Relaxed structures: Fm-3m YN(100) on Fm-3m HoN(100)

1 cell of YN(100) on 1 of HoN(100), with [01-1] along [011]; the film is strained by −0.9% and −0.9% in the plane and +0.6% along its normal. The learned potential PET-MAD placed the film on the substrate, for up to three pairs of terminations. DFT then relaxed up to 6 Å on each side of the interface, with the rest of the substrate held and the rest of the film rigid, and the same atoms of each slab alone.

The interface (10 Ho, 20 N and 10 Y atoms), relaxed in r2SCAN+rVV10:
40
Lattice="3.4255 0 0 0 3.4255 0 0 0 60.48" pbc="T T F"
Ho 1.713 1.711 7.043
N 3.421 3.423 7.085
N 1.709 1.713 9.419
Ho 0.002 3.425 9.438
N 0 0 11.907
Ho 1.713 1.713 11.907
Ho 0 0 14.329
N 1.713 1.713 14.329
N 0 0 16.751
Ho 1.713 1.713 16.751
Ho 0 0 19.173
N 1.713 1.713 19.173
N 0 0 21.595
Ho 1.713 1.713 21.595
Ho 0 0 24.017
N 1.713 1.713 24.017
N 3.425 0 26.442
Ho 1.714 1.712 26.438
N 1.712 1.713 28.858
Ho 0.002 3.424 28.858
Y 1.714 1.711 31.296
N 0 3.425 31.295
N 1.712 1.712 33.755
Y 0.001 3.424 33.752
Y 1.713 1.712 36.206
N 0 3.424 36.206
N 1.713 1.712 38.664
Y 0 3.424 38.664
Y 1.713 1.712 41.122
N 0 3.424 41.122
N 1.713 1.712 43.58
Y 0 3.424 43.58
Y 1.713 1.712 46.038
N 0 3.424 46.038
N 1.713 1.712 48.495
Y 0 3.424 48.495
Y 1.716 1.712 50.957
N 3.422 3.424 50.974
N 1.709 1.709 53.31
Y 0 3.422 53.352

The strained slab of Fm-3m YN(100) alone (10 N and 10 Y atoms), relaxed in r2SCAN+rVV10:
20
Lattice="3.4255 0 0 0 3.4255 0 0 0 35.84" pbc="T T F"
Y 1.715 1.706 6.92
N 3.424 3.419 6.962
N 1.712 1.709 9.298
Y 0.003 3.42 9.315
Y 1.715 1.708 11.774
N 0.003 3.421 11.774
N 1.715 1.708 14.232
Y 0.003 3.421 14.232
Y 1.715 1.708 16.689
N 0.003 3.421 16.689
N 1.715 1.708 19.148
Y 0.003 3.421 19.148
Y 1.715 1.708 21.605
N 0.003 3.421 21.605
N 1.715 1.708 24.063
Y 0.003 3.421 24.063
Y 1.718 1.708 26.525
N 3.424 3.42 26.541
N 1.711 1.705 28.878
Y 0.002 3.419 28.92
